Relaxed structures from a DFT study of an O vacancy near the interface of Al2O3 on 4H-SiC(0001)

They can include metastable forms and reference structures, such as a clean host or a free molecule. Learned potentials proposed many of the starting structures, and made any amorphous part.

A periodic cell (Al50C75H4O80Si75, charge +1, net moment 1 μB), relaxed in HSE06:
284
Lattice="11.0974 0 0 -0.4268 11.0892 0 0.2194 0.2714 24.2736" pbc="T T T"
C 8.182 0.828 0.119
C 10.351 3.14 0.206
C 7.333 3.788 0.2
C 4.304 4.486 0.178
C 6.496 6.716 0.187
C 0.443 8.28 0.215
C 5.601 9.683 0.232
C 0.053 0.144 0.331
C 5.189 1.567 0.329
C 1.303 5.325 0.342
C 3.466 7.614 0.264
C 8.672 8.953 0.284
C 2.587 10.546 0.264
C 2.225 2.397 0.373
C 9.473 6.035 0.406
Si 4.754 6.253 0.748
Si 6.494 0.308 0.829
Si 8.625 2.561 0.781
Si 1.733 7.095 0.841
Si 6.893 8.456 0.813
Si 0.473 1.897 0.892
Si 5.626 3.317 0.855
Si 7.741 5.502 0.882
Si 3.922 9.29 0.924
Si 0.892 9.97 0.909
Si 8.999 10.725 0.883
Si 3.498 1.128 0.985
Si 2.645 4.119 0.983
Si 10.724 4.802 1.041
Si 9.916 7.749 1
C 6.481 0.349 2.741
C 8.615 2.567 2.713
C 4.747 6.281 2.689
C 6.915 8.48 2.726
C 3.482 1.112 2.829
C 0.501 1.854 2.78
C 5.618 3.32 2.751
C 2.624 4.084 2.831
C 7.743 5.521 2.77
C 1.774 7.031 2.752
C 9.895 7.752 2.846
C 3.899 9.272 2.797
C 0.925 9.976 2.789
C 9.026 10.711 2.77
C 10.733 4.795 2.869
Si 1.768 0.61 3.422
Si 9.879 1.349 3.395
Si 6.907 2.077 3.367
Si 3.921 2.844 3.427
Si 9.009 4.283 3.417
Si 6.028 5.05 3.378
Si 3.06 5.815 3.402
Si 8.169 7.249 3.409
Si 5.191 8.003 3.359
Si 2.203 8.748 3.419
Si 10.309 9.488 3.424
Si 7.321 10.206 3.389
Si 4.355 10.968 3.425
Si 0.922 3.562 3.453
Si 0.082 6.53 3.45
C 1.77 0.6 5.306
C 9.879 1.344 5.292
C 6.894 2.076 5.273
C 3.911 2.826 5.309
C 0.923 3.554 5.327
C 9.018 4.289 5.305
C 6.03 5.044 5.277
C 3.055 5.79 5.297
C 0.074 6.517 5.327
C 8.169 7.252 5.298
C 5.186 7.993 5.269
C 2.199 8.732 5.309
C 10.309 9.481 5.307
C 7.318 10.204 5.285
C 4.337 10.956 5.308
Si 6.471 0.35 5.914
Si 3.48 1.095 5.923
Si 0.49 1.827 5.93
Si 8.591 2.566 5.92
Si 5.623 3.316 5.911
Si 2.631 4.06 5.929
Si 10.731 4.786 5.934
Si 7.739 5.528 5.916
Si 4.761 6.276 5.918
Si 1.778 7.009 5.943
Si 9.879 7.751 5.923
Si 6.887 8.483 5.917
Si 3.911 9.225 5.922
Si 0.92 9.961 5.931
Si 9.022 10.706 5.917
C 6.459 0.339 7.8
C 3.476 1.087 7.804
C 0.492 1.817 7.811
C 8.584 2.559 7.809
C 5.623 3.311 7.8
C 2.628 4.047 7.815
C 10.729 4.777 7.816
C 7.746 5.526 7.799
C 4.759 6.267 7.808
C 1.773 6.992 7.829
C 9.877 7.746 7.801
C 6.881 8.479 7.806
C 3.904 9.219 7.818
C 0.922 9.946 7.813
C 9.02 10.7 7.802
Si 8.153 0.828 8.432
Si 5.188 1.581 8.416
Si 2.203 2.318 8.433
Si 10.296 3.041 8.423
Si 7.324 3.816 8.446
Si 4.34 4.538 8.43
Si 9.45 6.024 8.436
Si 6.47 6.75 8.445
Si 0.486 8.219 8.447
Si 8.588 8.97 8.431
Si 2.622 10.454 8.446
Si 10.736 11.173 8.428
Si 1.339 5.265 8.452
Si 3.479 7.495 8.453
Si 5.608 9.707 8.461
C 8.13 0.81 10.332
C 5.183 1.584 10.291
C 2.206 2.315 10.338
C 10.281 3.015 10.3
C 4.339 4.524 10.326
C 9.463 6.029 10.31
C 6.472 6.738 10.328
C 0.49 8.2 10.343
C 8.581 8.967 10.31
C 10.738 11.151 10.313
C 7.332 3.826 10.364
C 1.331 5.238 10.362
C 3.468 7.487 10.355
C 5.595 9.698 10.379
C 2.617 10.458 10.351
Si 3.489 1.098 10.936
Si 0.485 1.797 10.888
Si 8.57 2.529 10.879
Si 5.63 3.298 10.907
Si 2.634 4.035 10.923
Si 10.688 4.749 10.935
Si 4.772 6.256 10.937
Si 9.863 7.748 10.944
Si 9.012 10.682 10.892
Si 6.415 0.339 10.976
Si 7.786 5.571 11.017
Si 1.762 6.955 10.951
Si 6.881 8.452 10.99
Si 3.885 9.213 10.967
Si 0.916 9.918 10.95
H 0.519 1.751 12.364
H 4.744 6.221 12.429
O 8.451 2.439 12.546
O 10.544 4.638 12.515
O 9.099 10.73 12.535
O 6.204 0.442 12.63
O 3.612 1.186 12.619
O 5.622 3.189 12.584
O 2.792 4.025 12.604
O 7.97 5.724 12.649
O 1.851 6.902 12.614
O 9.743 7.901 12.602
O 6.91 8.307 12.589
O 3.758 9.331 12.628
O 0.905 9.723 12.6
Al 4.049 2.9 13.507
Al 8.091 7.398 13.524
Al 4.241 10.924 13.514
Al 9.332 4.009 13.622
Al 2.053 8.49 13.635
Al 6.893 2.253 13.678
Al 10.121 9.421 13.654
Al 9.559 0.992 13.776
Al 2.555 5.381 13.911
O 10.322 2.558 14.139
O 7.699 3.693 14.549
O 10.413 11.048 14.493
O 7.951 0.971 14.61
O 5.06 1.833 14.603
O 8.669 8.863 14.602
O 3.929 4.33 14.701
O 2.847 7.033 14.733
O 0.488 8.788 14.731
O 2.714 10.079 14.673
O 1.259 4.467 14.909
Al 1.037 10.893 14.91
O 1.956 1.514 14.993
O 9.718 5.151 15.012
Al 0.7 2.709 15.053
O 7.607 6.773 15.233
O 5.095 10.505 15.24
Al 7.921 5.063 15.655
Al 6.686 11.171 15.826
Al 0.108 5.407 15.886
Al 3.76 9.558 16.135
Al 4.714 1.211 16.235
Al 8.095 8.331 16.181
Al 4.413 4.262 16.38
Al 2.799 7.074 16.489
Al 0.356 8.558 16.505
O 10.937 2.302 16.639
O 0.88 6.832 16.556
O 6.178 4.311 16.745
O 0.564 10.496 16.706
O 4.494 7.949 16.8
O 6.371 1.347 16.906
O 7.355 9.98 16.944
O 2.255 8.76 16.962
O 3.999 2.639 17.093
O 9.669 8.47 17.099
O 3.215 5.416 17.193
O 3.468 10.991 17.209
O 8.814 4.959 17.277
Al 0.32 0.878 17.497
O 0.309 4.596 17.508
Al 6.811 2.911 17.694
Al 10.004 3.488 17.721
O 7.271 7.427 17.715
O 8.494 2.565 18.087
Al 1.862 10.181 18.124
Al 5.583 7.73 18.168
Al 1.87 4.905 18.271
Al 8.558 6.351 18.295
O 1.817 0.907 18.452
Al 3.252 1.933 18.536
O 9.676 11.249 18.483
Al 9.782 9.451 18.633
O 0.409 8.947 18.735
Al 7.044 10.252 18.734
O 5.498 9.399 18.917
O 2.34 3.386 19.123
O 10.578 2.647 19.288
O 9.934 6.84 19.306
Al 9.114 1.455 19.412
O 6.112 3.43 19.358
O 4.595 1.15 19.508
O 1.582 6.098 19.519
O 5.201 6.455 19.471
O 7.361 0.753 19.553
O 8.295 9.324 19.6
O 7.957 5.544 19.734
Al 0.468 7.449 19.678
O 2.647 9.881 19.671
Al 4.255 10.448 19.676
Al 6.317 5.094 19.957
Al 0.976 2.875 20.157
Al 5.885 2.036 20.48
Al 9.287 6.18 20.877
Al 4.272 6.879 21.015
O 1.476 1.423 21.095
O 2.689 7.625 21.134
O 10.357 9.722 21.111
O 9.56 1.076 21.189
O 0.762 4.236 21.225
Al 1.746 5.917 21.431
O 0.062 7.12 21.449
O 4.432 10.15 21.398
O 3.539 5.313 21.537
Al 8.545 9.208 21.451
Al 11.148 0.34 21.554
O 4.449 2.51 21.638
O 8.272 7.398 21.65
O 7.211 2.317 21.776
O 6.457 5.101 21.783
O 5.625 7.765 21.766
Al 2.799 9.324 21.868
O 9.288 4.715 21.975
O 7.174 10.262 21.979
Al 2.968 1.482 22.152
Al 8.185 0.859 22.391
Al 7.676 3.933 22.516
Al 6.843 6.775 22.524
Al 0 8.728 22.575
Al 5.543 9.461 22.587
Al 4.033 4.022 22.65
Al 10.919 4.28 22.733
O 2.73 11.035 23.041
O 0.343 0.337 23.197
O 2.617 2.882 23.187
O 1.207 5.466 23.187
O 3.777 8.52 23.218
O 9.324 9.135 23.157
H 5.391 1.807 23.511
H 9.737 6.367 23.59

A periodic cell (Al50C75H4O80Si75, charge +1, net moment 1 μB), relaxed in HSE06:
284
Lattice="11.0974 0 0 -0.4268 11.0892 0 0.2194 0.2714 24.2736" pbc="T T T"
C 8.165 0.823 0.123
C 10.329 3.129 0.213
C 7.316 3.783 0.201
C 4.282 4.481 0.189
C 6.474 6.701 0.208
C 0.442 8.264 0.211
C 5.567 9.666 0.207
C 0.046 0.142 0.322
C 5.17 1.559 0.33
C 3.443 7.574 0.346
C 8.654 8.954 0.293
C 2.582 10.533 0.323
C 2.21 2.383 0.381
C 1.286 5.294 0.364
C 9.458 6.026 0.421
Si 6.475 0.3 0.822
Si 8.606 2.557 0.786
Si 4.742 6.23 0.794
Si 6.873 8.441 0.813
Si 0.455 1.891 0.903
Si 5.61 3.311 0.854
Si 7.725 5.49 0.895
Si 1.708 7.059 0.89
Si 0.868 9.96 0.918
Si 8.988 10.724 0.88
Si 3.489 1.127 1.009
Si 2.631 4.104 1.004
Si 9.899 7.741 1.006
Si 3.92 9.265 0.965
Si 10.705 4.786 1.056
C 6.466 0.336 2.735
C 8.6 2.558 2.718
C 4.737 6.263 2.72
C 6.899 8.473 2.725
C 3.471 1.105 2.845
C 0.489 1.848 2.789
C 5.604 3.309 2.755
C 2.613 4.071 2.849
C 7.73 5.51 2.781
C 1.749 7.013 2.785
C 3.889 9.255 2.82
C 0.91 9.965 2.795
C 9.018 10.707 2.769
C 10.717 4.783 2.883
C 9.882 7.745 2.85
Si 1.753 0.602 3.431
Si 9.866 1.343 3.401
Si 6.893 2.066 3.369
Si 3.912 2.836 3.443
Si 8.994 4.272 3.429
Si 6.019 5.034 3.396
Si 3.046 5.8 3.425
Si 8.155 7.239 3.412
Si 5.183 7.987 3.379
Si 2.185 8.734 3.433
Si 10.294 9.481 3.431
Si 7.311 10.199 3.388
Si 4.344 10.959 3.437
Si 0.909 3.554 3.468
Si 0.06 6.516 3.469
C 1.759 0.591 5.312
C 9.868 1.336 5.296
C 6.883 2.065 5.274
C 3.902 2.817 5.321
C 0.912 3.546 5.338
C 9.006 4.279 5.313
C 6.022 5.031 5.289
C 3.044 5.779 5.312
C 0.058 6.506 5.339
C 8.158 7.243 5.301
C 5.177 7.982 5.28
C 2.187 8.722 5.317
C 10.297 9.472 5.311
C 7.308 10.195 5.283
C 4.327 10.946 5.314
Si 6.462 0.34 5.918
Si 3.47 1.086 5.929
Si 0.479 1.818 5.938
Si 8.579 2.556 5.927
Si 5.615 3.305 5.921
Si 2.621 4.048 5.942
Si 10.718 4.776 5.945
Si 7.729 5.518 5.926
Si 4.752 6.263 5.928
Si 9.866 7.742 5.931
Si 6.878 8.474 5.922
Si 3.901 9.214 5.928
Si 0.908 9.953 5.937
Si 9.011 10.698 5.921
Si 1.764 6.998 5.952
C 6.452 0.33 7.8
C 3.468 1.078 7.807
C 0.484 1.809 7.816
C 8.575 2.551 7.813
C 5.617 3.302 7.806
C 2.62 4.036 7.824
C 10.719 4.768 7.823
C 7.738 5.518 7.806
C 4.752 6.256 7.813
C 1.762 6.982 7.832
C 9.867 7.738 7.805
C 6.874 8.469 7.806
C 3.895 9.208 7.818
C 0.912 9.938 7.814
C 9.01 10.692 7.803
Si 8.146 0.821 8.436
Si 5.181 1.572 8.419
Si 2.195 2.307 8.441
Si 10.287 3.033 8.43
Si 4.333 4.527 8.438
Si 9.442 6.016 8.443
Si 0.476 8.211 8.448
Si 8.579 8.962 8.434
Si 2.615 10.445 8.444
Si 10.727 11.165 8.43
Si 7.317 3.808 8.455
Si 1.33 5.254 8.459
Si 6.462 6.742 8.452
Si 3.47 7.482 8.452
Si 5.602 9.696 8.458
C 8.125 0.806 10.331
C 5.18 1.576 10.289
C 2.2 2.303 10.346
C 10.275 3.009 10.305
C 4.334 4.513 10.331
C 9.457 6.023 10.315
C 6.465 6.731 10.332
C 3.459 7.472 10.345
C 0.483 8.194 10.338
C 8.573 8.961 10.309
C 2.615 10.449 10.343
C 10.731 11.144 10.311
C 7.328 3.82 10.373
C 1.325 5.227 10.364
C 5.591 9.687 10.367
Si 3.49 1.086 10.937
Si 0.477 1.788 10.891
Si 8.565 2.524 10.887
Si 5.626 3.288 10.914
Si 2.629 4.024 10.928
Si 10.682 4.743 10.942
Si 4.764 6.247 10.938
Si 1.751 6.946 10.945
Si 9.857 7.745 10.944
Si 3.882 9.194 10.944
Si 0.913 9.914 10.939
Si 9.003 10.675 10.892
Si 6.411 0.327 10.969
Si 7.781 5.569 11.027
Si 6.876 8.446 10.992
H 0.499 1.743 12.368
H 4.732 6.217 12.429
O 10.546 4.636 12.523
O 9.084 10.728 12.53
O 6.203 0.409 12.613
O 3.631 1.163 12.617
O 8.46 2.438 12.556
O 5.617 3.181 12.588
O 2.788 4.011 12.608
O 1.827 6.896 12.603
O 9.741 7.904 12.597
O 6.907 8.31 12.591
O 3.766 9.288 12.599
O 0.914 9.732 12.586
O 7.968 5.734 12.654
Al 4.034 2.872 13.52
Al 8.093 7.411 13.533
Al 4.261 10.867 13.476
Al 9.349 4.017 13.648
Al 2.044 8.481 13.61
Al 6.898 2.284 13.704
Al 10.132 9.422 13.651
Al 9.564 1.007 13.758
Al 2.565 5.362 13.91
O 10.327 2.566 14.169
O 10.448 11.07 14.436
O 7.961 0.987 14.603
O 5.106 1.865 14.612
O 7.716 3.716 14.561
O 8.684 8.878 14.602
O 2.738 10.095 14.604
O 3.933 4.317 14.706
O 2.907 7.023 14.677
O 0.488 8.757 14.695
Al 1.077 10.953 14.826
O 2.012 1.572 14.898
O 1.27 4.473 14.93
O 9.739 5.154 15.039
Al 0.717 2.716 15.069
O 7.631 6.785 15.24
O 5.154 10.449 15.153
Al 7.946 5.083 15.683
Al 6.7 11.151 15.794
Al 0.125 5.417 15.913
Al 3.827 9.545 16.037
Al 4.736 1.272 16.228
Al 8.143 8.342 16.195
Al 4.436 4.28 16.381
Al 2.838 7.072 16.42
O 0.947 6.83 16.529
Al 0.37 8.559 16.474
O 0.603 10.555 16.602
O 11.001 2.297 16.677
O 6.201 4.312 16.747
O 4.523 7.96 16.812
O 2.286 8.772 16.805
O 6.388 1.339 16.896
O 7.375 9.975 16.917
O 4.019 2.665 17.122
O 9.723 8.439 17.09
O 3.496 11.009 17.07
O 3.246 5.438 17.185
O 8.834 4.976 17.312
Al 0.271 0.817 17.538
O 0.317 4.636 17.562
Al 6.844 2.908 17.688
Al 10.029 3.489 17.739
O 7.289 7.425 17.724
Al 1.943 10.292 17.847
O 8.522 2.553 18.072
Al 5.621 7.759 18.183
Al 1.883 5.006 18.287
Al 8.572 6.367 18.347
O 1.868 0.893 18.425
O 9.67 11.2 18.537
Al 3.246 1.991 18.563
O 0.566 9.01 18.648
Al 7.157 10.281 18.706
Al 9.884 8.962 18.863
O 5.596 9.425 18.934
O 2.332 3.443 19.139
O 2.841 9.572 19.237
O 10.583 2.646 19.306
O 9.79 7.16 19.349
Al 9.153 1.422 19.401
O 6.116 3.444 19.352
O 4.556 1.095 19.528
O 1.745 6.31 19.483
O 5.211 6.5 19.526
Al 1.789 8.12 19.549
O 7.359 0.78 19.557
O 8.301 9.34 19.659
Al 4.305 10.39 19.661
O 8.017 5.529 19.785
Al 6.357 5.121 19.962
Al 0.972 2.892 20.158
Al 5.902 2.038 20.455
Al 9.405 6.318 20.907
O 1.499 1.419 21.069
Al 4.272 6.934 21.091
O 2.708 7.845 21.065
O 10.403 9.659 21.124
O 9.579 1.051 21.206
O 0.715 4.28 21.187
Al 1.572 5.935 21.407
O 4.341 10.117 21.407
Al 11.165 0.301 21.549
Al 8.533 9.231 21.459
O 4.422 2.555 21.613
O 3.435 5.434 21.596
O -0.011 6.992 21.625
O 8.268 7.433 21.711
O 7.208 2.343 21.776
O 6.418 5.132 21.794
O 5.641 7.83 21.801
O 9.271 4.757 21.996
O 7.168 10.317 21.973
Al 2.964 1.502 22.155
Al 2.808 9.38 22.197
Al 8.202 0.909 22.39
Al 7.673 3.973 22.505
Al 6.845 6.791 22.544
Al 5.619 9.529 22.532
Al 3.98 4.078 22.641
Al -0.073 8.59 22.575
Al 10.876 4.296 22.738
O 2.762 11.046 23.092
O 0.407 0.441 23.189
O 2.607 2.882 23.198
O 1.213 5.394 23.216
O 3.658 8.25 23.238
O 9.318 9.193 23.167
H 5.362 1.816 23.51
H 9.72 6.341 23.606

A periodic cell (Al50C75H4O80Si75), relaxed in HSE06:
284
Lattice="11.0974 0 0 -0.4268 11.0892 0 0.2194 0.2714 24.2736" pbc="T T T"
C 8.171 0.822 0.127
C 10.343 3.134 0.216
C 7.328 3.783 0.201
C 4.296 4.48 0.185
C 6.485 6.704 0.205
C 0.445 8.264 0.225
C 5.578 9.672 0.234
C 0.055 0.145 0.315
C 5.18 1.562 0.343
C 3.459 7.597 0.333
C 8.676 8.961 0.264
C 2.593 10.545 0.342
C 2.222 2.387 0.386
C 1.303 5.302 0.364
C 9.47 6.027 0.419
Si 6.484 0.3 0.829
Si 8.618 2.556 0.781
Si 4.75 6.239 0.774
Si 6.891 8.451 0.799
Si 0.467 1.892 0.899
Si 5.623 3.313 0.855
Si 7.738 5.494 0.888
Si 1.718 7.076 0.872
Si 0.877 9.957 0.913
Si 8.999 10.723 0.872
Si 3.497 1.131 1.022
Si 2.644 4.109 1
Si 9.917 7.747 0.986
Si 3.924 9.278 0.974
Si 10.718 4.792 1.051
C 6.476 0.342 2.746
C 8.61 2.562 2.72
C 4.745 6.27 2.713
C 6.913 8.477 2.723
C 0.499 1.852 2.791
C 5.615 3.315 2.759
C 2.625 4.075 2.849
C 7.74 5.514 2.779
C 1.765 7.019 2.779
C 9.887 7.75 2.844
C 3.898 9.264 2.833
C 0.918 9.972 2.799
C 9.028 10.71 2.768
C 3.481 1.114 2.859
C 10.728 4.788 2.882
Si 1.763 0.606 3.433
Si 9.876 1.346 3.398
Si 6.903 2.072 3.37
Si 3.921 2.842 3.445
Si 9.005 4.277 3.424
Si 6.028 5.041 3.389
Si 3.056 5.806 3.419
Si 8.167 7.244 3.407
Si 5.193 7.994 3.372
Si 2.194 8.74 3.432
Si 10.303 9.483 3.426
Si 7.321 10.202 3.386
Si 4.353 10.965 3.442
Si 0.919 3.558 3.464
Si 0.071 6.525 3.458
C 1.766 0.595 5.317
C 9.876 1.34 5.298
C 6.891 2.071 5.279
C 3.91 2.823 5.326
C 0.92 3.55 5.338
C 9.015 4.283 5.313
C 6.029 5.037 5.288
C 3.052 5.784 5.312
C 0.067 6.511 5.335
C 8.166 7.246 5.301
C 5.186 7.985 5.279
C 2.194 8.726 5.32
C 10.304 9.476 5.311
C 7.317 10.199 5.285
C 4.336 10.952 5.321
Si 6.471 0.345 5.919
Si 3.477 1.091 5.931
Si 0.486 1.822 5.938
Si 8.588 2.561 5.926
Si 5.623 3.311 5.921
Si 2.628 4.054 5.942
Si 10.727 4.781 5.941
Si 7.737 5.522 5.923
Si 4.76 6.268 5.926
Si 1.771 7.002 5.95
Si 9.873 7.745 5.927
Si 6.886 8.477 5.92
Si 3.908 9.218 5.927
Si 0.914 9.957 5.936
Si 9.019 10.701 5.92
C 6.459 0.334 7.802
C 3.474 1.082 7.811
C 0.489 1.812 7.819
C 8.581 2.555 7.815
C 5.622 3.306 7.809
C 2.625 4.041 7.827
C 10.725 4.771 7.823
C 7.744 5.521 7.806
C 4.757 6.259 7.814
C 1.768 6.985 7.833
C 9.872 7.74 7.804
C 6.88 8.473 7.806
C 3.901 9.211 7.82
C 0.917 9.942 7.816
C 9.017 10.695 7.805
Si 8.152 0.825 8.437
Si 5.187 1.575 8.421
Si 2.2 2.311 8.443
Si 10.292 3.037 8.431
Si 4.338 4.531 8.441
Si 9.447 6.019 8.443
Si 0.48 8.214 8.447
Si 8.585 8.965 8.434
Si 2.62 10.447 8.446
Si 10.732 11.168 8.433
Si 7.322 3.811 8.457
Si 1.335 5.258 8.461
Si 6.467 6.745 8.45
Si 3.475 7.486 8.453
Si 5.609 9.7 8.458
C 8.13 0.809 10.332
C 5.183 1.579 10.291
C 2.204 2.307 10.349
C 10.278 3.011 10.306
C 4.337 4.516 10.336
C 9.46 6.025 10.316
C 6.468 6.734 10.331
C 3.463 7.476 10.347
C 0.484 8.196 10.337
C 8.577 8.963 10.309
C 2.617 10.45 10.346
C 10.735 11.146 10.316
C 7.33 3.822 10.376
C 1.328 5.23 10.369
C 5.598 9.691 10.365
Si 3.492 1.087 10.938
Si 0.48 1.791 10.895
Si 8.569 2.526 10.891
Si 5.627 3.289 10.922
Si 2.632 4.028 10.935
Si 10.684 4.744 10.946
Si 4.768 6.251 10.94
Si 1.753 6.953 10.949
Si 9.859 7.746 10.947
Si 3.889 9.199 10.948
Si 0.916 9.911 10.946
Si 9.007 10.677 10.896
Si 6.416 0.331 10.971
Si 7.783 5.571 11.027
Si 6.88 8.449 10.992
H 0.503 1.749 12.371
H 4.74 6.222 12.431
O 10.539 4.628 12.525
O 9.08 10.725 12.533
O 6.208 0.42 12.615
O 3.629 1.162 12.615
O 8.461 2.437 12.558
O 5.614 3.176 12.595
O 2.79 4.01 12.616
O 1.817 6.909 12.602
O 9.739 7.901 12.6
O 6.909 8.311 12.59
O 3.788 9.297 12.597
O 0.909 9.718 12.59
O 7.961 5.737 12.652
Al 4.03 2.856 13.529
Al 8.087 7.406 13.541
Al 4.263 10.866 13.485
Al 2.015 8.465 13.634
Al 6.898 2.27 13.705
Al 9.349 4.002 13.657
Al 10.13 9.409 13.667
Al 9.563 0.993 13.769
Al 2.562 5.333 13.942
O 10.326 2.552 14.176
O 10.448 11.059 14.44
O 7.957 0.974 14.605
O 5.093 1.833 14.613
O 7.713 3.706 14.565
O 8.676 8.871 14.61
O 2.728 10.081 14.594
O 3.929 4.291 14.724
O 2.885 6.993 14.688
O 0.47 8.743 14.715
O 2.01 1.559 14.903
O 1.26 4.452 14.943
Al 1.074 10.938 14.852
O 9.737 5.139 15.04
Al 0.711 2.695 15.091
O 5.15 10.424 15.145
O 7.632 6.772 15.237
Al 7.947 5.073 15.696
Al 6.689 11.134 15.792
Al 0.116 5.399 15.93
Al 3.817 9.525 16.036
Al 4.721 1.256 16.24
Al 8.143 8.335 16.213
Al 4.428 4.264 16.406
Al 2.821 7.061 16.438
O 0.931 6.813 16.538
Al 0.351 8.543 16.517
O 0.596 10.546 16.611
O 10.996 2.27 16.69
O 6.197 4.286 16.755
O 4.515 7.934 16.798
O 2.278 8.762 16.775
O 6.38 1.321 16.891
O 7.359 9.965 16.917
O 4.009 2.646 17.133
O 9.705 8.438 17.121
O 3.485 10.985 17.065
O 3.233 5.422 17.195
O 8.842 4.977 17.318
Al 0.276 0.798 17.567
O 0.314 4.611 17.568
Al 6.843 2.88 17.698
O 7.284 7.405 17.71
Al 10.027 3.472 17.757
Al 1.935 10.242 17.866
O 8.524 2.53 18.076
Al 5.617 7.735 18.169
Al 1.87 5.003 18.31
O 1.873 0.86 18.439
Al 8.596 6.388 18.354
Al 3.239 1.968 18.581
O 0.564 8.995 18.633
O 9.675 11.165 18.559
Al 7.113 10.26 18.708
Al 9.877 9.023 18.94
O 5.561 9.4 18.916
O 2.323 3.425 19.139
O 2.836 9.504 19.236
O 10.584 2.618 19.314
Al 9.149 1.393 19.421
O 6.131 3.41 19.356
O 9.789 7.188 19.369
O 4.554 1.066 19.517
O 1.709 6.305 19.487
O 5.251 6.442 19.487
O 7.344 0.767 19.554
Al 1.713 8.142 19.702
O 8.225 9.31 19.654
Al 4.275 10.352 19.677
O 8.056 5.513 19.781
Al 6.404 5.084 19.953
Al 0.972 2.878 20.175
Al 5.907 1.997 20.46
Al 9.436 6.33 20.923
Al 4.313 6.84 21.031
O 10.295 9.647 21.016
O 1.501 1.409 21.071
O 2.771 7.706 21.099
O 9.57 1.021 21.212
O 0.732 4.271 21.193
Al 1.617 5.933 21.401
O 4.289 10.098 21.404
Al 11.175 0.251 21.535
Al 8.491 9.216 21.468
O 4.437 2.506 21.619
O 3.479 5.345 21.559
O 0.018 6.986 21.606
O 8.27 7.415 21.729
O 7.217 2.32 21.78
O 6.444 5.104 21.784
O 5.619 7.768 21.799
O 9.289 4.748 22.002
O 7.106 10.279 21.997
Al 2.963 1.47 22.166
Al 2.666 9.376 22.161
Al 8.186 0.861 22.394
Al 7.697 3.951 22.502
Al 6.848 6.768 22.541
Al 0.069 8.665 22.488
Al 4.006 4.032 22.638
Al 5.496 9.465 22.574
Al 10.897 4.301 22.737
O 9.353 9.235 23.141
O 2.793 11.069 23.134
O 0.399 0.462 23.18
O 2.625 2.867 23.202
O 1.242 5.392 23.215
O 3.736 8.435 23.266
H 5.365 1.808 23.524
H 9.74 6.356 23.604
